Relaxed structures: P42/mbc PdSe(001) on Fd-3m Si(100)

1 cell of PdSe(001) on 9 of Si(100), with [010] along [011]; the film is strained by −1.1% and −1.1% in the plane and +1.6% along its normal. The learned potential PET-MAD placed the film on the substrate, for up to three pairs of terminations. DFT then relaxed up to 6 Å on each side of the interface, with the rest of the substrate held and the rest of the film rigid, and the same atoms of each slab alone.

The interface (H18Pd84Se84Si153), relaxed in r2SCAN+rVV10:
339
Lattice="11.5209 0 0 0 11.5209 0 0 0 61.44" pbc="T T F"
H 1.923 1.66 6.756
H 5.763 1.66 6.756
H 9.603 1.66 6.756
H 1.923 5.5 6.756
H 5.763 5.5 6.756
H 9.603 5.5 6.756
H 1.923 9.34 6.756
H 5.763 9.34 6.756
H 9.603 9.34 6.756
H 1.915 3.691 7.906
H 5.755 3.691 7.906
H 9.595 3.691 7.906
H 1.915 7.531 7.906
H 5.755 7.531 7.906
H 9.595 7.531 7.906
H 1.915 11.371 7.906
H 5.755 11.371 7.906
H 9.595 11.371 7.906
Si 1.92 2.223 8.13
Si 5.76 2.223 8.13
Si 9.6 2.223 8.13
Si 1.92 6.063 8.13
Si 5.76 6.063 8.13
Si 9.6 6.063 8.13
Si 1.92 9.904 8.13
Si 5.76 9.904 8.13
Si 9.6 9.904 8.13
Si 3.839 1.896 9.421
Si 7.679 1.896 9.421
Si 11.52 1.896 9.421
Si 3.839 5.736 9.421
Si 7.679 5.736 9.421
Si 11.52 5.736 9.421
Si 3.839 9.576 9.421
Si 7.679 9.576 9.421
Si 11.52 9.576 9.421
Si 0 3.818 10.778
Si 3.841 3.818 10.778
Si 7.681 3.818 10.778
Si 0 7.658 10.778
Si 3.841 7.658 10.778
Si 7.681 7.658 10.778
Si 0 11.498 10.778
Si 3.841 11.498 10.778
Si 7.681 11.498 10.778
Si 1.92 0.002 12.134
Si 5.76 0.002 12.134
Si 9.6 0.002 12.134
Si 1.92 3.842 12.134
Si 5.76 3.842 12.134
Si 9.6 3.842 12.134
Si 1.92 7.683 12.134
Si 5.76 7.683 12.134
Si 9.6 7.683 12.134
Si 1.92 1.92 13.488
Si 5.76 1.92 13.488
Si 9.601 1.92 13.488
Si 1.92 5.76 13.488
Si 5.76 5.76 13.488
Si 9.601 5.76 13.488
Si 1.92 9.601 13.488
Si 5.76 9.601 13.488
Si 9.601 9.601 13.488
Si 0 1.92 14.846
Si 3.84 1.92 14.846
Si 7.681 1.92 14.846
Si 0 5.76 14.846
Si 3.84 5.76 14.846
Si 7.681 5.76 14.846
Si 0 9.601 14.846
Si 3.84 9.601 14.846
Si 7.681 9.601 14.846
Si 0 0 16.204
Si 3.84 0 16.204
Si 7.681 0 16.204
Si 0 3.84 16.204
Si 3.84 3.84 16.204
Si 7.681 3.84 16.204
Si 0 7.681 16.204
Si 3.84 7.681 16.204
Si 7.681 7.681 16.204
Si 1.92 0 17.561
Si 5.76 0 17.561
Si 9.601 0 17.561
Si 1.92 3.84 17.561
Si 5.76 3.84 17.561
Si 9.601 3.84 17.561
Si 1.92 7.681 17.561
Si 5.76 7.681 17.561
Si 9.601 7.681 17.561
Si 1.92 1.92 18.919
Si 5.76 1.92 18.919
Si 9.601 1.92 18.919
Si 1.92 5.76 18.919
Si 5.76 5.76 18.919
Si 9.601 5.76 18.919
Si 1.92 9.601 18.919
Si 5.76 9.601 18.919
Si 9.601 9.601 18.919
Si 0 1.92 20.277
Si 3.84 1.92 20.277
Si 7.681 1.92 20.277
Si 0 5.76 20.277
Si 3.84 5.76 20.277
Si 7.681 5.76 20.277
Si 0 9.601 20.277
Si 3.84 9.601 20.277
Si 7.681 9.601 20.277
Si 0 0 21.635
Si 3.84 0 21.635
Si 7.681 0 21.635
Si 0 3.84 21.635
Si 3.84 3.84 21.635
Si 7.681 3.84 21.635
Si 0 7.681 21.635
Si 3.84 7.681 21.635
Si 7.681 7.681 21.635
Si 1.92 0 22.992
Si 5.76 0 22.992
Si 9.601 0 22.992
Si 1.92 3.84 22.992
Si 5.76 3.84 22.992
Si 9.601 3.84 22.992
Si 1.92 7.681 22.992
Si 5.76 7.681 22.992
Si 9.601 7.681 22.992
Si 1.92 1.92 24.35
Si 5.76 1.92 24.35
Si 9.601 1.92 24.35
Si 1.92 5.76 24.35
Si 5.76 5.76 24.35
Si 9.601 5.76 24.35
Si 1.92 9.601 24.35
Si 5.76 9.601 24.35
Si 9.601 9.601 24.35
Si 3.831 1.889 25.723
Si 7.683 1.859 25.731
Si 11.511 2.034 25.682
Si 3.846 5.714 25.701
Si 7.689 5.765 25.746
Si 11.518 5.782 25.711
Si 3.838 9.515 25.681
Si 7.679 9.609 25.744
Si 0.006 9.68 25.675
Si 11.463 0.122 26.98
Si 7.703 3.782 27.044
Si 0.034 7.758 26.984
Si 3.828 11.42 26.999
Si 3.776 3.816 27.097
Si 11.487 3.898 27.145
Si 3.849 7.613 27.075
Si 7.765 7.716 27.134
Si 7.583 11.486 27.194
Si 1.885 0.047 28.266
Si 9.606 0.005 28.428
Si 5.761 3.751 28.369
Si 1.902 7.547 28.407
Si 5.795 7.678 28.432
Si 9.549 3.911 28.547
Si 1.869 3.974 28.528
Si 9.748 7.738 28.46
Si 5.582 11.431 28.577
Si 1.32 9.666 29.504
Si 2.374 1.913 29.605
Si 6.087 5.689 29.603
Si 10.421 9.673 29.607
Si 4.804 1.799 29.797
Si 9.26 1.898 29.754
Si 10.519 5.985 29.801
Si 5.383 9.493 29.922
Pd 1.535 5.816 30.044
Pd 7.022 2.644 30.19
Pd 8.375 4.979 30.384
Pd 3.207 8.313 30.419
Si 3.886 5.633 30.514
Se 1.252 1.015 31.592
Se 7.791 0.785 31.695
Se 6.972 9.177 31.738
Pd 10.234 1.207 31.831
Se 9.48 6.919 31.824
Se 3.924 10.359 31.773
Se 1.854 4.119 31.945
Pd 1.41 9.991 31.9
Se 10.439 10.21 31.944
Pd 6.948 6.723 32.017
Se 10.134 3.611 32.187
Se 4.572 1.895 32.276
Se 6.73 4.306 32.278
Se 4.528 6.97 32.315
Se 1.166 7.463 32.25
Pd 4.255 4.349 32.541
Pd 2.662 1.173 33.617
Pd 8.811 9.431 33.612
Pd 5.352 9.648 33.641
Pd 6.377 1.11 33.753
Pd 10.91 6.727 33.812
Pd 8.364 3.615 33.887
Pd 0.368 3.943 33.857
Pd 2.841 6.952 33.959
Se 4.448 1.429 35.33
Se 7.037 8.976 35.287
Se 1.099 0.606 35.432
Se 10.193 3.158 35.434
Pd 4.37 3.873 35.545
Pd 6.967 6.56 35.532
Se 1.05 7.28 35.522
Pd 1.277 9.702 35.483
Se 10.334 9.835 35.488
Pd 10.184 0.741 35.558
Se 6.793 4.125 35.618
Se 4.524 6.303 35.581
Se 9.386 6.454 35.739
Se 3.756 9.693 35.673
Se 7.757 0.72 35.751
Se 1.948 3.943 35.753
Pd 1.549 2.122 37.331
Pd 7.31 2.549 37.33
Pd 9.972 4.668 37.33
Pd 1.418 5.731 37.33
Pd 4.088 7.851 37.331
Pd 9.833 8.27 37.328
Pd 7.171 10.453 37.331
Pd 4.218 11.46 37.331
Se 7.703 0.727 38.93
Se 1.947 3.946 38.928
Se 9.438 6.45 38.93
Se 3.679 9.672 38.931
Se 1.059 0.553 39.101
Pd 10.147 0.757 39.101
Pd 4.37 3.892 39.121
Se 6.803 4.07 39.127
Se 4.581 6.325 39.126
Pd 7.014 6.499 39.127
Pd 1.238 9.639 39.103
Se 10.328 9.845 39.097
Se 4.406 1.45 39.298
Se 10.198 3.182 39.298
Se 1.188 7.218 39.299
Se 6.985 8.945 39.298
Pd 6.196 0.922 40.897
Pd 2.58 1.054 40.898
Pd 8.377 3.583 40.898
Pd 0.459 3.722 40.898
Pd 10.928 6.676 40.899
Pd 3.013 6.831 40.896
Pd 8.806 9.349 40.896
Pd 5.192 9.485 40.896
Se 4.406 1.452 42.5
Se 10.198 3.183 42.497
Se 1.191 7.218 42.499
Se 6.984 8.946 42.493
Se 1.059 0.553 42.694
Pd 10.149 0.761 42.694
Pd 4.37 3.895 42.677
Se 6.804 4.072 42.672
Se 4.578 6.326 42.67
Pd 7.012 6.505 42.668
Pd 1.239 9.643 42.692
Se 10.329 9.845 42.694
Se 7.704 0.725 42.867
Se 1.946 3.945 42.867
Se 9.435 6.449 42.865
Se 3.682 9.671 42.865
Pd 1.549 2.122 44.468
Pd 7.31 2.549 44.466
Pd 9.972 4.668 44.467
Pd 1.418 5.731 44.467
Pd 4.088 7.851 44.468
Pd 9.833 8.27 44.465
Pd 7.171 10.453 44.467
Pd 4.218 11.46 44.468
Se 7.703 0.727 46.066
Se 1.947 3.946 46.065
Se 9.438 6.45 46.067
Se 3.679 9.672 46.068
Se 1.059 0.553 46.237
Pd 10.147 0.757 46.238
Pd 1.238 9.639 46.24
Se 10.328 9.845 46.234
Pd 4.37 3.892 46.258
Se 6.803 4.07 46.264
Se 4.581 6.325 46.263
Pd 7.014 6.499 46.264
Se 4.406 1.45 46.435
Se 10.198 3.182 46.435
Se 1.188 7.218 46.436
Se 6.985 8.945 46.434
Pd 6.196 0.922 48.034
Pd 2.58 1.054 48.035
Pd 8.377 3.583 48.035
Pd 0.459 3.722 48.034
Pd 10.928 6.676 48.036
Pd 3.013 6.831 48.033
Pd 8.806 9.349 48.033
Pd 5.192 9.485 48.033
Se 4.412 1.496 49.587
Se 10.196 3.187 49.627
Se 1.192 7.213 49.627
Se 6.977 8.906 49.582
Se 1.051 0.549 49.839
Pd 10.148 0.758 49.806
Pd 4.376 3.901 49.825
Se 6.816 4.077 49.804
Se 4.571 6.327 49.8
Pd 7.008 6.502 49.821
Pd 1.234 9.645 49.806
Se 10.332 9.851 49.845
Se 7.71 0.693 49.947
Se 3.674 9.716 49.943
Se 1.941 3.899 50.027
Se 9.444 6.497 50.027
Pd 4.188 0.048 51.51
Pd 7.193 10.354 51.504
Pd 7.325 2.52 51.559
Pd 9.99 4.682 51.589
Pd 1.391 5.713 51.587
Pd 4.054 7.886 51.55
Pd 1.536 2.066 51.66
Pd 9.846 8.326 51.665
Se 7.782 0.609 53.074
Se 3.599 9.786 53.074
Se 1.857 3.947 53.236
Pd 4.285 3.859 53.234
Se 9.527 6.444 53.239
Pd 7.098 6.543 53.238
Pd 10.212 0.791 53.317
Se 4.636 6.281 53.34
Pd 1.165 9.604 53.304
Se 6.741 4.125 53.351
Se 4.177 1.475 53.525
Se 10.442 3.25 53.547
Se 0.929 7.143 53.538
Se 7.222 8.926 53.518
Se 1.095 0.55 53.552
Se 10.285 9.846 53.561
Pd 8.288 2.608 54.336
Pd 3.082 7.782 54.337
Pd 6.096 0.703 54.706
Pd 5.292 9.654 54.703
